Relaxed structures: P6/mmm ScB2(10-11) on P63/mmc WB2(0001)

5 cells of ScB2(10-11) on 9 of WB2(0001), with [4-51-3] along [11-20]; the film is strained by +1.1% and −0.6% in the plane and +0.0% along its normal. The learned potential PET-MAD placed the film on the substrate, for up to three pairs of terminations. DFT then relaxed up to 6 Å on each side of the interface, with the rest of the substrate held and the rest of the film rigid, and the same atoms of each slab alone.

The interface (132 B, 30 Sc and 36 W atoms), relaxed in r2SCAN+rVV10:
198
Lattice="9.0176 0 0 -4.5088 7.8094 0 0 0 40.32" pbc="T T F"
B 0.001 1.734 7.437
B 3.007 1.734 7.437
B 6.013 1.734 7.437
B -1.501 2.602 7.45
B 1.505 2.602 7.45
B 4.511 2.602 7.45
B -1.502 4.337 7.437
B 1.504 4.337 7.437
B 4.51 4.337 7.437
B -3.004 5.205 7.45
B 0.002 5.205 7.45
B 3.008 5.205 7.45
B -3.005 6.94 7.437
B 0.001 6.94 7.437
B 3.007 6.94 7.437
B -4.507 7.808 7.45
B -1.501 7.808 7.45
B 1.505 7.808 7.45
W 1.506 0.869 9.016
W 4.512 0.869 9.016
W 7.518 0.869 9.016
W 0.003 3.472 9.016
W 3.009 3.472 9.016
W 6.015 3.472 9.016
W -1.5 6.075 9.016
W 1.506 6.075 9.016
W 4.512 6.075 9.016
B 0 1.735 10.604
B 3.006 1.735 10.604
B 6.012 1.735 10.604
B -1.503 4.338 10.604
B 1.503 4.338 10.604
B 4.509 4.338 10.604
B -3.006 6.941 10.604
B 0 6.941 10.604
B 3.006 6.941 10.604
B 1.503 0.865 11.254
B 4.509 0.865 11.254
B 7.515 0.865 11.254
B 0 3.468 11.254
B 3.006 3.468 11.254
B 6.012 3.468 11.254
B -1.503 6.071 11.254
B 1.503 6.071 11.254
B 4.509 6.071 11.254
W 0 1.735 12.815
W 3.006 1.735 12.815
W 6.012 1.735 12.815
W -1.503 4.339 12.815
W 1.503 4.339 12.815
W 4.509 4.339 12.815
W -3.006 6.942 12.815
W 0 6.942 12.815
W 3.006 6.942 12.815
B 0 0 14.408
B 3.006 0 14.408
B 6.012 0 14.408
B 1.503 0.868 14.408
B 4.509 0.868 14.408
B 7.515 0.868 14.408
B -1.503 2.603 14.408
B 1.503 2.603 14.408
B 4.509 2.603 14.408
B 0 3.471 14.408
B 3.006 3.471 14.408
B 6.012 3.471 14.408
B -3.006 5.206 14.408
B 0 5.206 14.408
B 3.006 5.206 14.408
B -1.503 6.074 14.408
B 1.503 6.074 14.408
B 4.509 6.074 14.408
W 0.019 1.741 16.018
W 3.012 1.722 15.992
W 6.007 1.753 16
W -1.51 4.322 16.009
W 1.49 4.342 16.005
W 4.514 4.343 15.99
W 0 6.932 15.995
W -3.015 6.953 15.983
W 2.983 6.954 15.999
B 1.548 0.875 17.618
B 4.54 0.864 17.576
B 7.52 0.898 17.578
B 0.001 3.479 17.626
B 3.012 3.454 17.576
B 6.003 3.493 17.617
B 1.491 6.045 17.598
B -1.523 6.053 17.568
B 4.488 6.114 17.569
B 0.068 1.748 18.245
B 3.071 1.72 18.243
B 6.005 1.762 18.248
B 4.49 4.366 18.209
B -0.009 6.887 18.211
B -3.046 6.953 18.239
B 2.971 6.999 18.206
B -1.52 4.333 18.256
B 1.488 4.319 18.264
W 4.641 0.662 19.716
W 7.588 0.982 19.69
W 3.069 3.482 19.694
W -1.576 6.131 19.696
W 4.319 6.105 19.704
W -0.067 3.349 19.847
W 1.7 0.878 19.881
W 5.956 3.659 19.878
W 1.523 6.032 19.894
B -1.322 7.563 21.547
B 4.217 4.368 21.558
B 0.448 1.342 21.67
B 6.95 2.782 21.66
B 1.367 5.814 22.008
Sc 7.128 0.183 22.142
Sc 4.411 1.899 22.083
Sc 1.74 3.425 22.124
Sc -0.893 4.955 22.12
Sc -3.553 6.507 22.104
B 3.095 5.626 22.231
B 0.334 7.217 22.248
B 2.073 0.923 22.37
B -0.537 2.533 22.403
B 5.776 3.984 22.366
B 5.406 0.373 23.834
B 2.684 1.909 23.833
B -2.685 5.003 23.837
B 3.637 6.599 23.83
B -0.001 3.462 23.892
Sc 0.364 0.973 24.178
Sc 6.683 2.538 24.178
Sc 3.99 4.098 24.159
Sc 1.269 5.663 24.246
Sc -1.442 7.236 24.159
B 4.326 1.607 24.547
B 7.042 0.043 24.557
B 1.63 3.163 24.583
B -1.074 4.723 24.584
B 5.248 6.28 24.55
B 7.597 1 25.983
B 4.887 2.565 25.98
B 2.192 4.113 25.999
B -0.531 5.686 26
B -3.221 7.244 25.981
Sc 5.245 0.067 26.332
Sc 2.549 1.625 26.333
Sc -0.156 3.189 26.348
Sc 6.152 4.747 26.332
Sc 3.454 6.306 26.332
B 0.211 0.703 26.699
B 6.524 2.264 26.699
B 3.818 3.826 26.699
B 1.113 5.388 26.699
B -1.592 6.95 26.699
B 3.478 0.113 28.138
B 0.772 1.675 28.138
B 7.085 3.236 28.138
B 4.38 4.798 28.138
B 1.674 6.36 28.138
Sc 7.443 0.738 28.491
Sc 4.738 2.3 28.491
Sc 2.033 3.861 28.491
Sc -0.673 5.423 28.491
Sc -3.378 6.985 28.491
B 2.402 1.373 28.842
B -0.303 2.935 28.842
B 6.009 4.497 28.842
B 3.304 6.058 28.842
B 0.599 7.62 28.842
B 5.659 0.768 30.299
B 2.953 2.33 30.299
B 0.248 3.892 30.299
B -2.457 5.454 30.299
B 3.855 7.016 30.299
Sc 0.609 1.396 30.59
Sc 6.922 2.958 30.59
Sc 4.216 4.52 30.59
Sc 1.511 6.082 30.59
Sc -1.194 7.644 30.59
B 7.278 0.446 31.005
B 4.572 2.008 31.005
B 1.867 3.57 31.005
B -0.838 5.132 31.005
B -3.543 6.694 31.005
B 7.872 1.476 32.483
B 5.167 3.037 32.483
B 2.462 4.599 32.483
B -0.244 6.161 32.483
B -2.949 7.723 32.483
Sc 5.514 0.52 32.833
Sc 2.809 2.082 32.833
Sc 0.103 3.644 32.833
Sc -2.602 5.206 32.833
Sc 3.71 6.768 32.833
B 0.492 1.188 32.935
B 6.804 2.75 32.935
B 4.099 4.311 32.935
B 1.394 5.873 32.935
B -1.311 7.435 32.935

The strained slab of P6/mmm ScB2(10-11) alone (60 B and 30 Sc atoms), relaxed in r2SCAN+rVV10:
90
Lattice="9.0176 0 0 -4.5088 7.8094 0 0 0 25.6" pbc="T T F"
B 0.501 1.19 7.284
B 6.814 2.752 7.284
B 4.108 4.314 7.284
B 1.403 5.876 7.284
B -1.302 7.438 7.284
Sc 7.192 0.285 7.38
Sc 4.487 1.847 7.38
Sc 1.782 3.409 7.38
Sc -0.923 4.97 7.38
Sc -3.629 6.532 7.38
B 2.136 0.899 7.742
B -0.569 2.461 7.742
B 5.744 4.023 7.742
B 3.038 5.585 7.742
B 0.333 7.146 7.742
B 5.435 0.366 9.205
B 2.73 1.927 9.205
B 0.025 3.489 9.205
B -2.681 5.051 9.205
B 3.631 6.613 9.205
Sc 0.371 0.966 9.616
Sc 6.684 2.528 9.616
Sc 3.979 4.09 9.616
Sc 1.273 5.652 9.616
Sc -1.432 7.213 9.616
B 7.054 0.046 9.917
B 4.349 1.608 9.917
B 1.644 3.17 9.917
B -1.062 4.731 9.917
B 5.251 6.293 9.917
B 7.601 0.993 11.368
B 4.895 2.555 11.368
B 2.19 4.116 11.368
B -0.515 5.678 11.368
B -3.221 7.24 11.368
Sc 5.262 0.066 11.705
Sc 2.557 1.628 11.705
Sc -0.148 3.19 11.705
Sc 6.164 4.752 11.705
Sc 3.459 6.314 11.705
B 0.217 0.699 12.083
B 6.53 2.261 12.083
B 3.824 3.823 12.083
B 1.119 5.385 12.083
B -1.586 6.947 12.083
B 3.484 0.109 13.521
B 0.778 1.671 13.521
B 7.091 3.233 13.521
B 4.386 4.795 13.521
B 1.68 6.357 13.521
Sc 7.449 0.734 13.875
Sc 4.744 2.296 13.875
Sc 2.039 3.858 13.875
Sc -0.667 5.42 13.875
Sc -3.372 6.982 13.875
B 2.408 1.369 14.225
B -0.297 2.931 14.225
B 6.015 4.493 14.225
B 3.31 6.055 14.225
B 0.605 7.617 14.225
B 5.665 0.765 15.682
B 2.959 2.327 15.682
B 0.254 3.889 15.682
B -2.451 5.451 15.682
B 3.861 7.013 15.682
Sc 0.615 1.393 15.973
Sc 6.928 2.955 15.973
Sc 4.222 4.517 15.973
Sc 1.517 6.079 15.973
Sc -1.188 7.641 15.973
B 7.284 0.443 16.388
B 4.578 2.005 16.388
B 1.873 3.566 16.388
B -0.832 5.128 16.388
B -3.537 6.69 16.388
B 7.878 1.472 17.866
B 5.173 3.034 17.866
B 2.468 4.596 17.866
B -0.238 6.158 17.866
B -2.943 7.72 17.866
Sc 5.52 0.517 18.216
Sc 2.815 2.079 18.216
Sc 0.109 3.64 18.216
Sc -2.596 5.202 18.216
Sc 3.716 6.764 18.216
B 0.498 1.184 18.318
B 6.81 2.746 18.318
B 4.105 4.308 18.318
B 1.4 5.87 18.318
B -1.305 7.432 18.318

The interface (132 B, 30 Sc and 36 W atoms), relaxed in r2SCAN+rVV10:
198
Lattice="9.0176 0 0 -4.5088 7.8094 0 0 0 38.4" pbc="T T F"
W 0.001 1.737 6.601
W 3.007 1.737 6.601
W 6.013 1.737 6.601
W -1.502 4.34 6.601
W 1.504 4.34 6.601
W 4.51 4.34 6.601
W -3.005 6.943 6.601
W 0.001 6.943 6.601
W 3.007 6.943 6.601
B 1.505 0.868 8.091
B 4.511 0.868 8.091
B 7.516 0.868 8.091
B 0.002 3.471 8.091
B 3.008 3.471 8.091
B 6.013 3.471 8.091
B -1.501 6.074 8.091
B 1.505 6.074 8.091
B 4.511 6.074 8.091
B 0 1.736 8.737
B 3.006 1.736 8.737
B 6.012 1.736 8.737
B -1.502 4.339 8.737
B 1.503 4.339 8.737
B 4.509 4.339 8.737
B -3.005 6.942 8.737
B 0.001 6.942 8.737
B 3.006 6.942 8.737
W 1.504 0.867 10.33
W 4.509 0.867 10.33
W 7.515 0.867 10.33
W 0.001 3.471 10.33
W 3.006 3.471 10.33
W 6.012 3.471 10.33
W -1.502 6.074 10.33
W 1.503 6.074 10.33
W 4.509 6.074 10.33
B 0 0 11.906
B 3.006 0 11.906
B 6.012 0 11.906
B 0 1.735 11.906
B 3.006 1.735 11.906
B 6.012 1.735 11.906
B -1.503 2.603 11.906
B 1.503 2.603 11.906
B 4.509 2.603 11.906
B -1.503 4.339 11.906
B 1.503 4.339 11.906
B 4.509 4.339 11.906
B -3.006 5.206 11.906
B 0 5.206 11.906
B 3.006 5.206 11.906
B -3.006 6.942 11.906
B 0 6.942 11.906
B 3.006 6.942 11.906
W 1.503 0.868 13.499
W 4.509 0.868 13.499
W 7.515 0.868 13.499
W 0 3.471 13.499
W 3.006 3.471 13.499
W 6.012 3.471 13.499
W -1.503 6.074 13.499
W 1.503 6.074 13.499
W 4.509 6.074 13.499
B 0 1.736 15.091
B 3.009 1.742 15.118
B 6.01 1.734 15.112
B -1.505 4.327 15.086
B 1.503 4.341 15.105
B 4.502 4.328 15.094
B -3.01 6.943 15.057
B -0.001 6.95 15.09
B 2.995 6.945 15.09
B 1.518 0.882 15.729
B 4.514 0.876 15.742
B 7.518 0.865 15.734
B 0.01 3.47 15.721
B 2.99 3.467 15.745
B 6.013 3.464 15.732
B -1.499 6.054 15.703
B 1.487 6.076 15.736
B 4.504 6.064 15.716
W -2.991 6.944 17.203
W 0.007 1.735 17.287
W 3.011 1.724 17.322
W 6.034 1.766 17.314
W -1.48 4.307 17.268
W 4.492 4.313 17.289
W 1.488 4.361 17.312
W -0.037 6.943 17.281
W 2.991 6.925 17.272
B 6.004 0.011 18.721
B 5.994 5.217 18.718
B -1.562 6.076 18.735
B 4.528 6.063 18.746
B -4.466 7.761 18.724
B 0.006 3.467 18.765
B 4.51 0.858 18.873
B 1.494 2.6 18.875
B 1.509 0.821 18.985
B 4.575 2.609 19.044
B 2.986 3.525 19.031
B 6.039 3.488 18.981
B 3.009 5.243 19.007
B 7.58 0.813 19.05
B -0.086 5.222 19.089
B 1.404 6.144 19.061
B -1.522 7.769 19.053
B -1.394 2.566 19.185
B 8.091 1.399 20.709
B 5.46 3.052 20.677
B 2.928 4.506 20.683
B 0.203 5.972 20.703
B -2.583 7.697 20.666
Sc 3.12 1.919 20.833
Sc -2.221 5.1 20.945
Sc 5.823 0.393 21.017
Sc 0.44 3.498 21.037
Sc 4.022 6.69 20.961
B 0.768 1.084 21.387
B 7.056 2.599 21.435
B -0.941 7.28 21.372
B 4.447 4.215 21.463
B 1.743 5.655 21.459
B 4.08 0.454 22.772
B 1.366 2.017 22.782
B -1.344 3.587 22.784
B 4.99 5.158 22.807
B 2.288 6.691 22.788
Sc 8.034 1.078 23.137
Sc 5.332 2.66 23.12
Sc 2.661 4.199 23.13
Sc -0.068 5.763 23.132
Sc -2.769 7.34 23.061
B 5.71 0.161 23.499
B 3.004 1.716 23.471
B 0.304 3.289 23.506
B -2.397 4.864 23.502
B 3.921 6.425 23.507
B 6.27 1.131 24.928
B 3.564 2.688 24.917
B 0.86 4.252 24.932
B -1.841 5.824 24.926
B 4.472 7.383 24.93
Sc 3.934 0.202 25.272
Sc 1.227 1.766 25.274
Sc -1.482 3.327 25.271
Sc 4.837 4.896 25.282
Sc 2.131 6.449 25.273
B 7.908 0.841 25.635
B 5.203 2.403 25.635
B 2.498 3.965 25.635
B -0.208 5.527 25.635
B -2.913 7.089 25.635
B 2.157 0.251 27.074
B -0.548 1.813 27.074
B 5.764 3.375 27.074
B 3.059 4.937 27.074
B 0.353 6.498 27.074
Sc 6.122 0.876 27.427
Sc 3.417 2.438 27.427
Sc 0.712 4 27.427
Sc -1.993 5.562 27.427
Sc 4.319 7.124 27.427
B 1.081 1.511 27.778
B -1.624 3.073 27.778
B 4.689 4.635 27.778
B 1.983 6.197 27.778
B -0.722 7.759 27.778
B 4.338 0.907 29.235
B 1.632 2.469 29.235
B -1.073 4.031 29.235
B 5.24 5.592 29.235
B 2.534 7.154 29.235
Sc -0.711 1.535 29.526
Sc 5.601 3.096 29.526
Sc 2.896 4.658 29.526
Sc 0.19 6.22 29.526
Sc -2.515 7.782 29.526
B 5.957 0.584 29.941
B 3.252 2.146 29.941
B 0.546 3.708 29.941
B -2.159 5.27 29.941
B 4.153 6.832 29.941
B 0.239 0.052 31.419
B 6.551 1.614 31.419
B 3.846 3.176 31.419
B 1.141 4.738 31.419
B -1.565 6.3 31.419
Sc 4.193 0.658 31.769
Sc 1.488 2.22 31.769
Sc -1.217 3.782 31.769
Sc 5.095 5.344 31.769
Sc 2.389 6.906 31.769
B 8.189 1.326 31.871
B 5.484 2.888 31.871
B 2.778 4.45 31.871
B 0.073 6.012 31.871
B -2.632 7.574 31.871
